Relaxed structures: Fm-3m RbCl(100) on Pnma Ca2GeO4(101)

4 cells of RbCl(100) on 1 of Ca2GeO4(101), with [001] along [010]; the film is strained by +3.3% and −4.6% in the plane and +0.5% along its normal. The learned potential PET-MAD placed the film on the substrate, for up to three pairs of terminations. DFT then relaxed up to 6 Å on each side of the interface, with the rest of the substrate held and the rest of the film rigid, and the same atoms of each slab alone.

The interface (32 Ca, 24 Cl, 16 Ge, 64 O and 24 Rb atoms), relaxed in r2SCAN+rVV10:
160
Lattice="6.7692 0 0 0 12.5038 0 0 0 50.4" pbc="T T F"
Ca 0.317 3.781 6.741
Ca 6.438 10.451 6.746
O 0.238 0.034 7.03
O 1.692 5.325 7.109
O 3.221 12.416 7.058
O 5.295 4.866 7.502
O 1.434 10.27 7.949
Ge 1.763 12.03 7.889
Ca 5.001 0.869 7.954
Ca 5.067 7.015 8.138
O 5.119 9.332 8.084
O 6.488 2.696 8.567
O 3.725 2.652 8.694
Ge 1.704 5.987 8.691
Ge 5.055 3.749 8.869
O 0.319 7.033 9.094
O 3.089 7.004 9.12
O 1.719 0.126 9.575
Ge 5.06 10.134 9.639
O 5.105 11.913 9.603
Ca 1.73 2.524 9.845
Ca 1.669 8.889 9.802
O 1.684 4.824 10.045
O 5.083 4.58 10.416
O 3.642 9.83 10.633
O 6.456 9.801 10.674
Ca 0.021 5.94 11.217
Ca 3.361 5.926 11.227
Ca 0.037 12.137 11.164
Ca 3.379 12.167 11.172
O 0.294 1.977 11.754
O 3.098 1.984 11.772
O 1.693 7.415 11.865
O 5.077 7.034 12.335
Ca 5.077 3.026 12.477
Ca 5.077 9.312 12.554
O 5.077 11.733 12.748
Ge 1.692 1.611 12.78
O 1.692 12.327 12.777
O 3.677 4.853 13.318
O 6.477 4.853 13.318
Ge 1.692 8.164 13.434
Ge 5.077 5.876 13.696
O 0.292 9.187 13.812
O 3.092 9.187 13.812
O 5.077 1.713 14.352
O 1.692 2.307 14.382
Ge 5.077 12.43 14.35
Ca 1.692 4.728 14.576
Ca 1.692 11.014 14.652
O 1.692 7.006 14.795
O 5.077 6.643 15.266
O 3.677 12.053 15.373
O 6.477 12.053 15.373
Ca 0 1.865 15.943
Ca 3.385 1.865 15.943
Ca 0 8.117 15.943
Ca 3.385 8.117 15.943
O 0.292 4.18 16.512
O 3.092 4.18 16.512
O 1.692 9.591 16.62
O 5.077 9.228 17.091
Ca 5.077 5.219 17.233
Ca 5.077 11.506 17.309
O 5.077 1.423 17.503
O 1.692 2.017 17.533
Ge 1.692 3.804 17.535
O 3.677 7.047 18.073
O 6.477 7.047 18.073
Ge 1.692 10.358 18.189
Ge 5.077 8.069 18.451
O 0.292 11.38 18.567
O 3.092 11.38 18.567
Ge 5.077 2.119 19.106
O 5.077 3.906 19.108
O 1.692 4.5 19.138
Ca 1.692 6.921 19.332
Ca 1.692 0.704 19.408
O 1.692 9.199 19.55
O 5.07 8.854 20.008
O 3.685 1.729 20.128
O 6.477 1.73 20.117
Ca 3.386 4.048 20.719
Ca 6.758 4.059 20.691
Ca 3.382 10.306 20.708
Ca 6.748 10.341 20.664
O 0.302 6.371 21.2
O 3.089 6.354 21.23
O 1.69 11.736 21.434
Ca 5.11 7.334 21.93
O 5.048 11.391 21.939
Ca 5.119 1.217 22.057
O 5.085 3.619 22.264
O 1.658 4.229 22.265
Ge 1.676 6.009 22.252
O 6.521 9.184 22.714
O 3.728 9.121 22.851
Ge 1.658 0.026 23.006
Ge 5.131 10.149 23.214
O 0.305 1.075 23.281
O 3.09 1.075 23.336
O 5.158 6.089 23.813
O 1.733 6.799 23.798
Ca 1.666 9.109 23.845
Ge 5.123 4.311 23.895
Ca 1.615 2.908 24.09
O 1.89 11.336 24.315
O 3.567 4.075 24.762
O 6.418 3.729 24.888
O 5.19 10.705 24.854
Ca 3.433 6.287 25.082
Ca 3.735 12.326 25.077
Cl 1.773 8.559 26.632
Rb 0.687 5.402 26.792
Rb 0.584 11.73 26.75
Cl 1.67 2.163 26.932
Rb 4.847 2.867 27.081
Rb 5.002 9.1 27.181
Cl 4.387 6.029 27.589
Cl 4.253 12.184 27.668
Rb 1.508 2.366 30.286
Rb 1.54 8.636 30.347
Cl 1.252 5.516 30.351
Cl 4.915 8.771 30.444
Cl 1.229 11.738 30.41
Cl 4.892 2.52 30.452
Rb 4.689 5.622 30.642
Rb 4.687 11.897 30.68
Cl 1.427 2.429 33.769
Rb 4.812 2.429 33.769
Rb 1.427 5.555 33.769
Cl 4.812 5.555 33.769
Cl 1.427 8.681 33.769
Rb 4.812 8.681 33.769
Rb 1.427 11.807 33.769
Cl 4.812 11.807 33.769
Rb 1.427 2.429 37.061
Cl 4.812 2.429 37.061
Cl 1.427 5.555 37.061
Rb 4.812 5.555 37.061
Rb 1.427 8.681 37.061
Cl 4.812 8.681 37.061
Cl 1.427 11.807 37.061
Rb 4.812 11.807 37.061
Cl 1.42 2.431 40.359
Rb 4.825 2.437 40.356
Rb 1.44 5.563 40.356
Cl 4.805 5.557 40.359
Cl 1.42 8.683 40.359
Rb 4.825 8.689 40.356
Rb 1.44 11.815 40.356
Cl 4.805 11.809 40.359
Rb 1.429 2.43 43.63
Cl 4.812 2.429 43.632
Cl 1.428 5.554 43.632
Rb 4.813 5.556 43.63
Rb 1.429 8.681 43.63
Cl 4.812 8.68 43.632
Cl 1.428 11.806 43.632
Rb 4.813 11.807 43.63

The strained slab of Fm-3m RbCl(100) alone (24 Cl and 24 Rb atoms), relaxed in r2SCAN+rVV10:
48
Lattice="6.7692 0 0 0 12.5038 0 0 0 30.24" pbc="T T F"
Cl 1.409 2.441 6.908
Rb 4.793 2.45 6.917
Rb 1.406 5.567 6.912
Cl 4.787 5.573 6.906
Cl 1.425 8.689 6.92
Rb 4.805 8.701 6.931
Rb 1.429 11.813 6.923
Cl 4.814 11.825 6.921
Rb 1.417 2.432 10.181
Cl 4.805 2.436 10.173
Cl 1.401 5.557 10.169
Rb 4.789 5.556 10.174
Rb 1.439 8.682 10.187
Cl 4.813 8.686 10.178
Cl 1.429 11.811 10.174
Rb 4.821 11.811 10.184
Cl 1.421 2.425 13.472
Rb 4.806 2.425 13.472
Rb 1.421 5.55 13.472
Cl 4.806 5.55 13.472
Cl 1.421 8.676 13.472
Rb 4.806 8.676 13.472
Rb 1.421 11.802 13.472
Cl 4.806 11.802 13.472
Rb 1.421 2.425 16.763
Cl 4.806 2.425 16.763
Cl 1.421 5.55 16.763
Rb 4.806 5.55 16.763
Rb 1.421 8.676 16.763
Cl 4.806 8.676 16.763
Cl 1.421 11.802 16.763
Rb 4.806 11.802 16.763
Cl 1.414 2.427 20.062
Rb 4.819 2.433 20.058
Rb 1.434 5.559 20.058
Cl 4.799 5.553 20.062
Cl 1.414 8.679 20.062
Rb 4.819 8.685 20.058
Rb 1.434 11.811 20.058
Cl 4.799 11.805 20.062
Rb 1.423 2.425 23.332
Cl 4.806 2.424 23.334
Cl 1.422 5.55 23.334
Rb 4.807 5.551 23.332
Rb 1.423 8.677 23.332
Cl 4.806 8.676 23.334
Cl 1.422 11.802 23.334
Rb 4.807 11.803 23.332
